Relaxed point defects in AgNaMoO4 (Imma)

Each is one defect in a periodic cell, named by the atoms that it adds and removes. Nearby atoms may have rearranged, and its site needn't be the most stable one. Unless it was free, the lattice is the bulk crystal's, which may come from another functional.

Mo in place of one Na atom (Ag12Mo13Na11O48, charge +5), loosely relaxed in r2SCAN:
84
Lattice="0 -6.3001 9.1244 0 6.3001 9.1244 -10.1194 3.15 4.5622" pbc="T T T"
Na -1.849 1.572 2.412
O -1.996 -1.62 4.284
Ag -6.503 3.009 4.388
Ag -0.034 -3.167 4.651
Ag -0.238 -0.198 4.729
O -1.915 1.538 4.753
O -4.806 1.525 4.868
Mo -3.325 1.544 5.837
O -6.805 0.23 6.842
O -3.293 3.029 6.829
O -7.088 3.329 6.793
O -3.297 0.097 6.878
O -9.799 3.339 6.872
Na -1.647 -1.606 7.012
Na -1.633 4.76 6.978
Mo -6.845 1.678 7.823
O -5.399 1.748 8.771
O -8.272 4.714 8.785
O -8.212 1.597 8.899
O -1.347 -4.725 9.075
Ag -3.459 -3.089 9.138
Ag -3.375 0 9.122
O -1.333 1.575 9.073
Ag -3.292 3.088 9.106
Ag -3.377 6.299 9.122
O -5.418 -1.579 9.169
O -5.403 4.723 9.168
O -1.354 -1.752 9.47
O -1.372 4.9 9.457
Mo -6.86 4.718 10.102
Mo -6.831 -1.577 10.224
O -6.856 3.301 11.126
O -6.857 6.13 11.134
O -6.813 -0.116 11.249
Na -5.101 1.606 11.233
O -6.812 -3.033 11.258
O -3.456 -3.032 11.416
O -3.451 -0.1 11.367
Na -8.435 1.574 11.4
O -3.453 3.256 11.355
O -3.457 6.18 11.405
Na -1.714 1.576 11.452
O -10.059 6.183 11.549
O -10.057 3.266 11.553
O -10.015 -0.155 11.677
Mo -3.424 -1.547 12.408
Mo -3.454 4.698 12.405
Mo -10.039 4.725 12.58
Mo -10.012 -1.57 12.702
O -1.942 -1.53 13.375
O -4.833 -1.54 13.493
Ag -6.508 0.195 13.511
O -4.886 4.694 13.451
Ag -6.718 3.162 13.59
O -8.566 4.726 13.578
Ag -6.727 6.279 13.594
Ag -0.025 0.016 13.773
Ag -0.24 -3.016 13.856
O -8.661 1.548 13.903
O -1.863 1.602 13.918
O -8.679 7.902 13.897
O -8.598 -1.564 14.023
O -4.753 1.619 13.959
Mo -10.026 1.469 14.982
Mo -3.296 1.6 14.963
Mo -10.043 7.985 14.973
Na -4.899 -1.575 15.835
O -7.074 -0.19 15.935
Na -5.037 4.722 15.915
Mo -8.436 -1.575 15.965
O -9.786 -0.182 16.014
O -3.295 0.119 15.964
O -10.068 2.917 15.96
O -6.792 2.901 15.965
O -3.296 3.043 16.012
Na -8.435 4.722 15.964
O -10.08 6.544 15.961
Mo -6.831 1.464 16.959
O -5.381 1.4 17.91
O -8.194 1.549 18.034
O -8.305 4.719 18.352
Na -5.118 1.538 20.389
Na -8.434 1.574 20.525
O -10.013 3.317 20.797

Mo in place of one Na atom (Ag12Mo13Na11O48, charge +4, atomic moments summing to 0.9 μB), loosely relaxed in r2SCAN:
84
Lattice="0 -6.3001 9.1244 0 6.3001 9.1244 -10.1194 3.15 4.5622" pbc="T T T"
Na -1.816 1.571 2.392
O -1.97 -1.607 4.296
Ag -6.557 3.051 4.419
Ag -0.043 -3.17 4.652
Ag -0.198 -0.143 4.699
O -1.944 1.547 4.742
Ag -0.193 3.246 4.7
O -4.832 1.541 4.861
Mo -3.348 1.553 5.827
O -3.312 3.034 6.824
O -9.814 3.29 6.832
O -7.067 3.282 6.839
Mo -8.435 4.724 6.841
O -3.317 0.101 6.862
O -6.819 0.222 6.866
Na -1.65 -1.598 6.996
Na -1.633 4.745 6.975
Mo -6.859 1.662 7.863
O -5.409 1.723 8.815
O -8.243 4.717 8.827
O -8.23 1.58 8.94
O -1.389 -4.726 9.066
Ag -3.451 -3.097 9.13
Ag -3.375 0 9.122
O -1.339 1.58 9.061
Ag -3.3 3.097 9.114
O -5.412 -1.583 9.181
O -5.362 4.724 9.178
O -1.343 -1.725 9.427
O -1.363 4.873 9.419
Mo -6.83 4.72 10.103
Mo -6.825 -1.578 10.235
O -6.843 3.299 11.128
O -6.845 6.137 11.135
Na -5.101 1.595 11.246
O -6.805 -3.035 11.267
O -6.804 -0.116 11.259
O -3.439 -3.035 11.421
O -3.433 -0.104 11.381
Na -8.436 1.574 11.401
Na -1.702 1.573 11.442
O -3.438 3.258 11.382
O -3.446 6.181 11.42
O -10.067 3.264 11.545
O -10.065 6.183 11.539
O -10.027 -0.152 11.677
Mo -3.402 -1.554 12.418
Mo -3.432 4.704 12.425
Mo -10.045 4.725 12.569
Mo -10.041 -1.571 12.703
O -1.919 -1.543 13.384
O -4.807 -1.547 13.502
Ag -6.554 0.141 13.543
O -4.862 4.699 13.476
Ag -6.707 3.167 13.59
O -8.573 4.726 13.567
Ag -6.715 6.277 13.594
Ag -0.036 0.019 13.774
O -8.641 1.567 13.864
O -4.78 1.603 13.946
O -1.888 1.598 13.891
O -8.661 7.881 13.861
O -8.627 -1.569 13.979
Mo -10.011 1.485 14.942
Mo -3.318 1.593 14.942
Mo -10.029 7.968 14.937
Na -4.936 -1.573 15.853
O -3.305 0.117 15.948
O -10.052 2.924 15.939
Na -5.048 4.723 15.923
O -10.066 6.534 15.942
O -9.804 -0.135 15.966
O -7.057 -0.143 15.974
O -6.804 2.912 15.987
O -3.313 3.039 15.985
Na -8.435 4.721 15.964
Mo -6.841 1.479 16.993
O -5.388 1.426 17.949
O -8.21 1.567 18.069
Ag -3.375 0 18.246
O -8.297 4.72 18.362
Na -5.115 1.552 20.391
Na -8.435 1.574 20.526
O -10.024 3.311 20.797
